Relaxed surfaces of Zr3Si4Se (I-4m2)

Miller indices refer to the conventional cell with roughly a = 3.7 Å, c = 41.7 Å. A slab's termination, or an adsorbate's site, needn't be the most stable one. Unless it was free, the lattice is the bulk crystal's, which may come from another functional.

A (001) slab (2 Se, 8 Si and 6 Zr atoms), relaxed in r2SCAN:
16
Lattice="3.6833 0 0 0 3.6833 0 0 0 33.7808" pbc="T T F"
Se 0 0 7.41
Zr 1.842 1.842 8.503
Si 1.842 0 10.64
Si 0 1.842 10.634
Zr 0 0 12.786
Si 1.842 1.842 13.621
Si 0 1.842 15.159
Zr 1.842 0 15.837
Zr 0 1.842 17.944
Si 1.842 0 18.622
Si 1.842 1.842 20.16
Zr 0 0 20.994
Si 1.842 0 23.147
Si 0 1.842 23.141
Zr 1.842 1.842 25.278
Se 0 0 26.371

A (116) slab (10 Se, 40 Si and 30 Zr atoms), relaxed in r2SCAN:
80
Lattice="5.209 0 0 0 22.2676 0 0 0 26.181" pbc="T T F"
Si 1.348 16.533 7.452
Se 2.61 5.965 7.663
Zr 0.006 5.108 7.858
Zr 3.903 17.119 7.872
Si 2.597 21.673 7.945
Si 3.894 2.649 8.113
Si 1.318 2.658 8.089
Si 5.179 14.685 8.109
Zr 2.577 13.891 8.157
Si 3.952 19.814 8.424
Zr 5.205 0.177 8.452
Se 0 7.996 8.473
Si 3.866 11.368 8.523
Zr 1.341 19.133 8.541
Si 1.306 11.353 8.573
Zr 2.603 8.866 8.995
Zr 2.606 4.223 10.019
Si 3.919 15.578 10.043
Zr 1.304 16.25 10.253
Si 1.286 1.73 10.404
Si 3.932 1.734 10.411
Se 0.002 5.183 10.431
Si 5.186 20.673 10.45
Zr 5.197 12.984 10.457
Si 2.594 13.702 10.774
Zr 2.607 21.51 10.801
Si 1.312 10.49 10.903
Si 3.881 10.497 10.902
Zr 3.902 18.233 10.946
Se 2.605 7.077 10.992
Si 1.308 18.865 11.207
Zr 0 8.008 11.341
Zr 0.005 3.275 12.432
Si 1.294 14.709 12.521
Se 2.607 4.223 12.74
Zr 3.898 15.331 12.74
Si 1.313 0.803 12.834
Si 3.898 0.796 12.826
Zr 2.613 12.052 12.94
Si 2.61 19.846 12.972
Si 0.005 12.809 13.209
Zr 0.009 20.603 13.241
Si 3.917 9.584 13.347
Se 0.003 6.164 13.441
Si 1.294 9.591 13.355
Zr 1.293 17.324 13.441
Zr 2.61 7.111 13.75
Si 3.899 17.945 13.66
Zr 2.605 2.379 14.84
Si 3.912 13.789 14.974
Se 0.001 3.31 15.189
Zr 1.297 14.421 15.236
Si 1.277 22.157 15.279
Si 3.917 22.164 15.278
Zr 0.002 11.144 15.38
Si 5.199 18.952 15.407
Si 2.581 11.981 15.731
Zr 2.593 19.67 15.724
Se 2.607 5.204 15.75
Si 1.327 8.653 15.77
Si 3.89 8.657 15.777
Zr 3.908 16.404 15.928
Si 1.315 17.076 16.138
Zr 0.001 6.164 16.162
Zr 5.208 1.521 17.186
Zr 3.945 13.521 17.64
Si 3.911 21.301 17.608
Se 2.605 2.391 17.708
Zr 2.6 10.21 17.729
Si 1.262 21.286 17.659
Si 1.347 12.841 17.757
Zr 5.182 18.764 18.024
Si 1.29 7.738 18.068
Si 3.923 7.729 18.092
Si 2.574 17.969 18.072
Si 5.202 10.982 18.236
Zr 2.611 5.279 18.323
Zr 1.298 15.536 18.309
Se 0.005 4.422 18.518
Si 3.953 16.122 18.729

A (112) slab (8 Se, 32 Si and 24 Zr atoms), relaxed in r2SCAN:
64
Lattice="5.209 0 0 0 21.0138 0 0 0 24.5284" pbc="T T F"
Si 5.176 2.887 7.382
Zr 2.594 3.704 7.77
Si 1.266 14.334 7.85
Si 3.858 14.365 7.875
Si 3.943 18.809 8.012
Se 2.605 8.864 8.068
Si 1.34 1.201 8.282
Zr 1.304 19.465 8.299
Se 5.202 11.034 8.379
Zr 3.933 0.565 8.522
Zr 0.003 8.083 8.456
Zr 2.594 12.023 8.702
Si 2.574 17.07 8.942
Si 1.322 5.735 9.199
Si 3.9 5.731 9.208
Zr 5.189 16.371 9.185
Si 2.589 2.499 10.081
Zr 0.009 3.373 10.191
Si 1.311 14.01 10.247
Si 3.894 14.01 10.269
Si 1.347 18.446 10.743
Zr 2.608 7.714 10.769
Zr 3.923 19.152 10.803
Se 0.003 8.702 10.941
Zr 1.292 0.222 11.073
Se 2.605 10.701 11.066
Si 3.918 0.876 11.187
Zr 0.001 11.698 11.164
Si 1.299 5.376 11.712
Si 3.916 5.388 11.715
Zr 2.616 16.014 11.733
Si 0 16.823 11.86
Si 0 2.254 12.668
Zr 2.616 3.063 12.795
Si 1.299 13.701 12.816
Si 3.916 13.689 12.813
Si 3.918 18.2 13.341
Zr 0.001 7.379 13.365
Se 2.605 8.375 13.463
Zr 1.292 18.854 13.456
Se 0.003 10.375 13.587
Zr 3.923 20.939 13.726
Si 1.347 0.631 13.785
Zr 2.608 11.362 13.759
Si 1.311 5.067 14.281
Si 3.894 5.067 14.26
Zr 0.009 15.704 14.337
Si 2.589 16.578 14.447
Zr 5.189 2.706 15.343
Si 1.322 13.342 15.329
Si 3.9 13.346 15.32
Si 2.574 2.006 15.586
Zr 2.594 7.053 15.826
Zr 3.933 18.512 16.007
Se 5.202 8.043 16.15
Zr 0.003 10.994 16.073
Si 1.34 17.876 16.246
Zr 1.304 20.626 16.229
Si 3.943 0.268 16.516
Se 2.605 10.212 16.461
Si 1.266 4.743 16.678
Si 3.858 4.712 16.653
Zr 2.594 15.372 16.759
Si 5.176 16.19 17.146

A (103) slab (6 Se, 24 Si and 18 Zr atoms), relaxed in r2SCAN with the first 21 atoms held:
48
Lattice="3.6833 0 0 -1.8417 21.5713 0 0 0 26.3382" pbc="T T F"
Si 0 11.756 11.06
Si 1.842 19.942 11.324
Se 0 6.247 11.506
Zr 1.842 13.832 11.61
Si 0 21.425 11.717
Si 0 16.125 12.218
Zr 0 9.211 12.291
Si 0 2.739 12.482
Si 1.842 11.291 12.842
Zr 0 18.818 12.932
Zr 1.842 4.813 13.031
Si 0 14.17 13.605
Zr 0 0.192 13.712
Se 1.842 7.777 13.817
Zr 1.842 16.306 14.171
Si 1.842 2.262 14.26
Si 0 10.813 14.621
Si 1.842 18.999 14.885
Se 0 5.304 15.066
Zr 1.842 12.889 15.171
Si 0 20.482 15.278
Si 0 12.539 7.633
Se 0 7.299 7.883
Zr 1.842 14.691 8.153
Si 0 16.887 8.44
Zr 0 10.025 8.864
Si 0 3.642 9.018
Si 1.842 12.162 9.236
Zr 1.842 5.915 9.428
Zr 0 19.622 9.433
Si 0 15.121 10.035
Zr 0 1.188 10.217
Se 1.842 8.685 10.324
Si 1.842 3.28 10.626
Zr 1.842 17.257 10.551
Si 0 15.198 15.779
Zr 0 8.119 15.883
Si 0 1.822 16.128
Si 1.842 10.34 16.207
Zr 1.842 3.953 16.478
Zr 0 17.889 16.523
Si 0 13.394 17.28
Zr 1.842 20.802 17.293
Se 1.842 6.764 17.44
Si 1.842 1.493 17.723
Zr 1.842 15.35 17.662
Si 1.842 17.999 18.618
Si 0 19.398 18.992

A (118) slab (10 Se, 40 Si and 30 Zr atoms), relaxed in r2SCAN:
80
Lattice="5.209 0 0 2.6045 23.3095 0 0 0 25.8663" pbc="T T F"
Si 6.549 13.088 7.349
Se 5.211 4.606 7.525
Zr 2.573 10.407 7.752
Si 5.176 11.175 7.798
Zr 3.897 13.614 7.831
Si 1.307 7.878 7.934
Si 3.859 7.893 7.87
Zr 2.602 5.428 8.103
Si 2.599 18.123 8.417
Zr 6.543 15.537 8.728
Si 3.944 16.213 8.692
Se 5.221 1.145 8.752
Zr 2.619 0.326 8.851
Si 3.883 21.23 8.928
Si 6.545 21.243 8.899
Zr 5.207 18.782 9.005
Se 2.609 3.247 9.74
Si 3.915 11.848 9.82
Zr 5.194 9.248 9.965
Zr 6.509 12.486 10.101
Zr 5.214 4.173 10.231
Si 1.313 6.722 10.155
Si 3.884 6.73 10.157
Si 2.591 9.902 10.337
Si 5.184 16.841 10.804
Zr 3.901 14.371 11.013
Zr 2.61 22.632 10.988
Si 3.941 20.132 11.133
Si 6.492 20.128 11.122
Zr 2.608 17.631 11.24
Si 6.516 14.964 11.344
Se 2.611 0.237 11.423
Se 5.215 2.11 12.114
Si 1.295 10.714 12.187
Zr 2.611 8.033 12.316
Si 1.292 5.535 12.443
Si 3.92 5.527 12.433
Zr 3.897 11.306 12.47
Zr 2.612 3.023 12.563
Si 5.212 8.757 12.666
Si 2.608 15.745 13.201
Zr 5.217 21.478 13.303
Zr 6.501 13.196 13.396
Si 3.896 18.967 13.423
Si 6.525 18.975 13.433
Zr 5.215 16.469 13.551
Si 3.9 13.787 13.68
Se 2.61 22.392 13.752
Se 2.611 0.955 14.444
Si 3.911 9.538 14.522
Zr 5.212 6.87 14.626
Si 1.337 4.369 14.733
Si 3.887 4.373 14.744
Zr 5.215 1.869 14.878
Zr 1.296 10.131 14.853
Si 2.58 7.661 15.062
Si 5.195 14.599 15.529
Zr 2.609 20.328 15.635
Si 3.918 17.78 15.711
Si 6.488 17.772 15.709
Zr 3.904 12.015 15.766
Zr 2.589 15.253 15.901
Si 6.52 12.654 16.047
Se 5.214 21.255 16.127
Si 1.279 3.272 16.938
Zr 2.602 5.719 16.862
Zr 2.618 0.866 17.016
Si 3.94 3.258 16.967
Se 0.012 0.048 17.114
Zr 3.938 8.965 17.138
Si 1.339 8.289 17.174
Si 5.204 6.379 17.449
Zr 5.207 19.073 17.764
Si 3.912 16.623 17.932
Zr 1.292 10.887 18.036
Si 6.463 16.608 17.996
Si 2.571 13.327 18.068
Zr 5.178 14.095 18.114
Se 2.607 19.895 18.341
Si 3.944 11.413 18.518

A (114) slab (10 Se, 40 Si and 30 Zr atoms), relaxed in r2SCAN with the first 30 atoms held:
80
Lattice="5.209 0 0 2.6045 21.4925 0 0 0 27.3353" pbc="T T F"
Si 3.907 16.973 11.363
Zr 5.209 1.455 11.513
Zr 6.511 17.628 11.527
Zr 3.907 19.676 12.038
Zr 5.209 14.356 12.052
Si 6.511 20.331 12.202
Si 2.605 15.169 12.255
Zr 2.605 5.62 12.554
Se 5.209 6.585 12.795
Si 3.907 11.963 12.796
Si 6.511 11.957 12.795
Si 1.302 3.217 13.296
Si 3.907 3.223 13.297
Se 2.605 8.595 13.297
Zr 5.209 9.561 13.538
Si 5.209 0.011 13.837
Si 6.511 16.342 13.89
Zr 2.605 0.824 14.04
Zr 3.907 16.997 14.054
Zr 2.605 13.725 14.579
Zr 6.511 19.045 14.565
Si 3.907 19.699 14.729
Si 5.209 14.537 14.782
Zr 5.209 4.988 15.081
Se 2.605 5.954 15.322
Si 3.907 11.326 15.322
Si 6.511 11.332 15.323
Si 1.302 2.591 15.824
Si 3.907 2.586 15.823
Se 5.209 7.963 15.824
Se 5.208 7.736 7.557
Zr 2.604 6.897 7.837
Si 3.888 13.204 7.973
Si 6.476 13.182 7.984
Se 2.6 9.839 8.136
Si 1.284 4.484 8.383
Si 3.922 4.488 8.357
Si 5.192 1.259 8.646
Zr 5.203 10.77 8.561
Si 6.535 17.615 8.708
Zr 2.594 2.073 9.037
Zr 3.895 18.236 9.051
Si 3.939 20.964 9.343
Si 5.156 15.798 9.441
Zr 6.539 20.311 9.528
Zr 2.564 15.035 9.559
Zr 5.206 6.279 10.089
Si 3.908 12.569 10.304
Si 6.496 12.572 10.322
Se 2.603 7.28 10.381
Si 3.89 3.85 10.764
Si 1.32 3.853 10.774
Se 5.207 9.205 10.761
Zr 2.603 10.156 10.992
Si 2.578 0.565 11.254
Zr 2.606 8.914 16.028
Si 5.204 20.889 16.346
Si 3.914 15.718 16.427
Zr 5.201 0.156 16.582
Zr 6.503 16.365 16.634
Zr 5.216 13.132 17.11
Zr 3.912 18.409 17.132
Si 2.585 13.992 17.345
Si 6.528 19.104 17.27
Zr 2.604 4.418 17.534
Si 1.323 10.683 17.831
Si 3.895 10.687 17.821
Se 5.209 5.33 17.962
Si 1.313 2 18.254
Si 3.866 1.988 18.299
Zr 5.212 8.284 18.339
Se 2.607 7.431 18.586
Zr 5.183 21.002 18.958
Zr 3.94 15.741 19.104
Si 2.573 20.205 19.103
Si 6.558 15.07 19.294
Zr 2.599 12.518 19.482
Zr 6.509 17.801 19.584
Si 3.954 18.444 19.943
Si 5.184 13.282 19.955

A (114) slab (10 Se, 40 Si and 30 Zr atoms), relaxed in r2SCAN:
80
Lattice="5.209 0 0 2.6045 21.4925 0 0 0 27.1347" pbc="T T F"
Se 5.204 12.249 7.4
Si 2.677 2.891 7.715
Si 1.14 6.535 7.72
Si 4.021 19.439 7.946
Zr 2.592 12.831 8.037
Si 2.976 5.194 8.067
Zr 5.379 4.004 8.33
Zr 6.569 20.094 8.297
Si 4.102 1.282 8.562
Zr 1.451 0.63 8.739
Si 2.621 17.699 8.787
Zr 5.223 16.96 8.923
Se 5.149 9.025 9.436
Zr 2.553 8.086 9.457
Si 3.929 14.557 9.615
Si 6.503 14.568 9.581
Se 2.588 11.069 9.933
Si 1.248 5.764 10.089
Si 3.975 5.727 10.224
Zr 5.205 12.106 10.274
Si 5.238 2.433 10.458
Si 6.576 18.815 10.63
Zr 2.636 3.335 10.686
Zr 3.957 19.502 10.769
Zr 3.947 0.061 11.207
Si 1.36 0.718 11.41
Zr 2.62 16.31 11.37
Si 5.231 17.064 11.568
Zr 5.204 7.553 11.866
Si 3.916 13.89 12.045
Se 2.592 8.493 12.105
Si 6.514 13.888 12.068
Se 5.198 10.483 12.511
Si 1.32 5.084 12.59
Si 3.899 5.073 12.582
Zr 2.594 11.478 12.778
Si 2.635 1.894 13.042
Zr 5.228 2.686 13.236
Si 3.944 18.24 13.204
Zr 6.544 18.895 13.342
Zr 3.939 20.934 13.792
Si 3.944 0.097 13.931
Zr 5.228 15.65 13.899
Si 2.635 16.442 14.093
Zr 2.594 6.858 14.357
Si 6.529 13.252 14.545
Se 5.198 7.853 14.624
Si 3.899 13.264 14.553
Se 2.592 9.843 15.03
Si 1.305 4.448 15.067
Si 3.916 4.446 15.09
Zr 5.204 10.784 15.269
Si 5.231 1.273 15.567
Si 6.569 17.618 15.725
Zr 2.62 2.027 15.764
Zr 3.947 18.275 15.928
Zr 2.636 15.001 16.448
Zr 6.562 20.327 16.366
Si 3.971 21.014 16.504
Si 5.238 15.903 16.677
Zr 5.205 6.23 16.86
Si 3.975 12.609 16.91
Si 6.457 12.573 17.046
Se 2.588 7.267 17.202
Si 3.929 3.78 17.52
Si 1.294 3.768 17.554
Se 5.148 9.311 17.699
Zr 2.553 10.25 17.678
Zr 5.223 1.376 18.212
Si 2.621 0.637 18.347
Zr 6.66 17.706 18.396
Si 4.102 17.055 18.573
Zr 5.379 14.332 18.804
Zr 3.964 19.735 18.838
Zr 2.592 5.506 19.098
Si 2.976 13.142 19.067
Si 6.625 20.39 19.189
Si 6.349 11.801 19.415
Si 2.677 15.445 19.42
Se 5.204 6.087 19.734

A (110) slab (8 Se, 32 Si and 24 Zr atoms), relaxed in r2SCAN with the first 32 atoms held:
64
Lattice="5.209 0 0 -2.6045 20.8517 0 0 0 24.1158" pbc="T T F"
Zr 1.302 1.056 10.105
Si 3.907 1.73 10.105
Si 1.302 6.244 10.105
Si 3.907 6.25 10.105
Si -1.302 14.602 10.105
Si 1.302 14.608 10.105
Si -1.302 19.121 10.105
Zr 1.302 19.796 10.105
Si 0 3.265 11.407
Zr 2.605 4.102 11.407
Zr 0 8.395 11.407
Se 2.605 9.39 11.407
Se 0 11.461 11.407
Zr 2.605 12.457 11.407
Zr 0 16.749 11.407
Si 2.605 17.587 11.407
Zr 3.907 1.056 12.709
Si 1.302 1.73 12.709
Si 1.302 6.25 12.709
Si 3.907 6.244 12.709
Si -1.302 14.608 12.709
Si 1.302 14.602 12.709
Si 1.302 19.121 12.709
Zr -1.302 19.796 12.709
Si 2.605 3.265 14.011
Zr 0 4.102 14.011
Zr 2.605 8.395 14.011
Se 0 9.39 14.011
Se 2.605 11.461 14.011
Zr 0 12.457 14.011
Zr 2.605 16.749 14.011
Si 0 17.587 14.011
Si 1.277 1.734 7.357
Si 1.328 19.117 7.357
Zr 3.922 1.012 7.557
Zr -1.317 19.839 7.557
Si 1.34 6.21 7.703
Si 3.929 6.178 7.7
Si 1.265 14.642 7.703
Si -1.325 14.673 7.7
Si 2.674 3.304 8.517
Si -0.069 17.548 8.517
Se 0.003 9.408 8.683
Se 2.602 11.444 8.683
Zr 0.047 4.024 8.798
Zr 2.557 16.828 8.798
Zr 2.61 8.43 8.875
Zr -0.005 12.421 8.875
Zr 1.278 1.102 15.309
Si 1.31 6.264 15.288
Si 3.891 6.264 15.309
Si -1.286 14.587 15.309
Si 1.295 14.587 15.288
Zr 1.327 19.75 15.309
Si 3.869 1.695 15.585
Si -1.265 19.157 15.585
Zr -0.005 8.467 16.366
Zr 2.609 12.385 16.366
Zr 2.613 4.09 16.477
Zr -0.009 16.761 16.477
Si 0.029 3.223 16.734
Si 2.575 17.628 16.734
Se 2.602 9.242 16.821
Se 0.003 11.61 16.821

A (213) slab (14 Se, 56 Si and 42 Zr atoms), relaxed in r2SCAN with the first 42 atoms held:
112
Lattice="8.2362 0 0 -0.8236 20.9976 0 0 0 26.2877" pbc="T T F"
Zr 0.824 9.015 11.132
Zr 2.471 1.63 11.178
Si 7.413 15.282 11.219
Si 4.942 6.885 11.385
Zr 3.294 13.146 11.472
Si 1.647 19.861 11.506
Si 0.824 3.921 11.736
Se 3.294 10.101 11.833
Zr 5.765 17.505 11.785
Si 4.942 2.397 11.917
Si 1.647 15.373 12.038
Si 7.413 6.976 12.203
Zr 4.118 20.628 12.245
Se 5.765 12.254 12.407
Zr 3.294 4.849 12.455
Si 0 18.434 12.504
Zr 7.413 1.824 12.814
Zr 5.765 9.209 12.768
Si 4.118 15.476 12.855
Si 1.647 7.079 13.021
Zr 0 13.34 13.108
Si 6.589 20.055 13.142
Si 5.765 4.115 13.372
Zr 2.471 17.699 13.421
Se 0 10.294 13.469
Si 1.647 2.591 13.552
Si 6.589 15.567 13.674
Si 4.118 7.169 13.839
Zr 0.824 20.822 13.88
Se 2.471 12.448 14.043
Zr 0 5.043 14.091
Si 4.942 18.628 14.14
Zr 4.118 2.017 14.45
Zr 2.471 9.403 14.404
Si 0.824 15.67 14.491
Si 6.589 7.272 14.656
Zr 4.942 13.533 14.744
Si 3.294 20.249 14.778
Si 2.471 4.308 15.008
Se 4.942 10.488 15.105
Zr 7.413 17.893 15.057
Si 6.589 2.784 15.188
Se 7.425 11.672 7.447
Si 1.783 18.096 7.516
Zr 4.936 4.307 7.798
Zr 0.809 1.205 7.997
Si -0.067 19.394 7.964
Zr 7.476 8.847 8.189
Si 6.082 15.537 8.164
Si 7.451 3.407 8.282
Si 3.402 6.491 8.278
Si 3.314 2.076 8.407
Se 1.722 9.595 8.429
Zr 1.492 12.593 8.478
Zr 3.987 17.138 8.567
Si 5.756 6.691 8.888
Si 0.008 14.908 8.87
Se 4.077 11.949 8.96
Si 6.541 18.02 9.004
Zr 2.38 20.31 8.997
Zr 1.694 4.429 9.227
Zr 5.764 1.467 9.543
Zr 4.055 8.844 9.606
Si 2.453 15.07 9.6
Si 4.924 19.682 9.616
Si 0.021 6.714 9.768
Zr 6.546 12.942 9.858
Si 4.088 3.674 10.122
Zr 0.81 17.342 10.117
Si -0.018 2.229 10.258
Se 6.539 9.982 10.259
Si 4.909 15.173 10.392
Si 2.445 6.773 10.569
Zr 7.426 20.423 10.554
Zr 6.602 4.644 10.803
Si 3.309 18.296 10.844
Se 0.786 11.998 10.852
Si 3.295 15.763 15.303
Si 0.829 7.353 15.474
Zr 6.588 0.006 15.56
Se 7.441 12.605 15.669
Zr 4.905 5.203 15.767
Si 1.662 18.827 15.755
Zr 0.807 2.21 16.086
Si 3.207 7.445 16.1
Zr 7.447 9.599 16.094
Si 5.754 15.854 16.077
Zr 1.685 13.691 16.284
Si -0.009 20.403 16.446
Zr 4.119 18.142 16.689
Si 7.354 4.602 16.852
Se 1.674 10.531 16.943
Si 3.22 2.997 16.986
Si 5.912 7.558 16.978
Si 0.009 15.886 17.031
Zr 3.292 0.193 17.133
Zr 1.704 5.355 17.346
Se 3.996 12.785 17.383
Zr 4.252 9.824 17.487
Zr 5.817 2.463 17.743
Si 2.525 16.051 17.671
Si 6.566 19.064 17.703
Si -0.091 7.264 17.758
Zr 6.398 13.823 17.792
Zr 0.874 18.249 18.129
Si 4.038 6.888 18.231
Si 4.886 20.721 18.218
Si 4.962 16.09 18.343
Si 0.117 3.306 18.546
Se 6.503 10.844 18.47
Zr 0.038 0.564 18.648
Si 4.139 4.49 18.554

A (215) slab (14 Se, 56 Si and 42 Zr atoms), relaxed in r2SCAN with the first 42 atoms held:
112
Lattice="8.2362 0 0 -4.1181 21.2545 0 0 0 26.472" pbc="T T F"
Zr 0 5.62 11.378
Zr 2.471 9.991 11.354
Zr 4.942 14.136 11.375
Zr -0.824 18.507 11.351
Zr 1.647 0.401 11.569
Si 6.589 7.887 11.77
Si 3.294 16.4 11.768
Zr 4.118 2.631 11.968
Se 4.942 11.127 11.969
Si 1.647 19.488 11.997
Si 2.471 4.958 12.348
Se -0.824 13.319 12.376
Si 0 21.153 12.508
Si 6.589 3.453 12.645
Si 0.824 8.04 12.579
Si -2.471 16.565 12.574
Zr 4.942 5.94 12.994
Zr -0.824 10.31 12.97
Zr 1.647 14.455 12.991
Zr 4.118 18.826 12.967
Zr 6.589 0.72 13.185
Si 3.294 8.206 13.386
Si 0 16.719 13.384
Zr 0.824 2.95 13.584
Se 1.647 11.447 13.585
Si -1.647 19.807 13.613
Si -0.824 5.278 13.964
Se 4.118 13.638 13.992
Si 0.824 0.217 14.124
Si 5.765 8.359 14.195
Si 2.471 16.885 14.19
Si 3.294 3.772 14.261
Zr 1.647 6.259 14.61
Zr 4.118 10.629 14.586
Zr -1.647 14.774 14.607
Zr 0.824 19.145 14.584
Zr 3.294 1.039 14.801
Si 0 8.525 15.002
Si -3.294 17.038 15
Zr 5.765 3.27 15.2
Se -1.647 11.766 15.201
Si 3.294 20.126 15.229
Si 4.128 3.821 7.438
Se 0.894 12.378 7.477
Si -0.142 2.593 7.689
Si -0.403 16.38 7.87
Si 2.536 7.231 7.967
Zr 6.51 4.895 8.233
Zr -2.498 17.888 8.249
Zr 1.002 9.485 8.341
Zr 3.181 13.353 8.438
Zr 4.067 21.135 8.391
Zr 2.454 2.045 8.698
Si 4.934 7.287 8.664
Se 3.42 10.499 8.679
Si 1.685 15.706 8.703
Si 0.029 18.84 8.663
Si 0.868 4.287 8.947
Si -1.641 20.527 8.934
Se -2.472 12.759 8.979
Si 5.047 2.71 9.237
Si -0.841 7.466 9.266
Si 4.121 15.935 9.314
Zr 3.321 5.256 9.754
Zr 5.747 9.718 9.842
Zr -0.013 13.791 9.784
Zr 2.465 18.205 9.782
Zr 4.915 0.016 9.946
Si -1.647 16.084 10.139
Si 1.657 7.586 10.193
Si -3.286 19.254 10.327
Zr 7.44 2.282 10.373
Se -0.024 10.846 10.377
Si 5.753 4.57 10.734
Se 2.443 12.945 10.86
Si 3.269 20.828 10.874
Si 1.65 3.193 10.993
Si 4.136 7.725 10.983
Si 0.832 16.251 10.994
Si 4.158 5.561 15.585
Se 0.84 13.923 15.59
Si 5.738 0.502 15.742
Si 2.475 8.68 15.805
Si -0.838 17.191 15.775
Si 0.036 4.129 15.877
Zr 3.314 15.056 16.126
Zr 0.837 10.966 16.193
Zr -2.48 19.498 16.232
Zr 6.603 6.534 16.263
Zr -0.01 1.403 16.407
Si 4.915 8.833 16.676
Zr 2.495 3.654 16.811
Si 1.669 17.308 16.777
Se 3.286 11.996 16.999
Si 0.012 20.479 17.074
Si -0.872 9.076 17.275
Se -2.597 14.272 17.295
Si 4.132 17.476 17.31
Si 0.834 5.817 17.493
Si 2.481 0.982 17.564
Zr 5.858 11.403 17.593
Zr -0.169 15.279 17.639
Si 4.947 4.521 17.705
Zr 3.34 6.854 17.705
Zr 2.59 19.895 17.743
Zr 5.039 1.731 17.982
Si 1.231 8.374 18.023
Si -1.692 17.532 18.022
Zr 7.438 3.784 18.337
Se -0.079 12.393 18.519
Si -3.274 20.913 18.598
Si 7.343 1.099 19.058
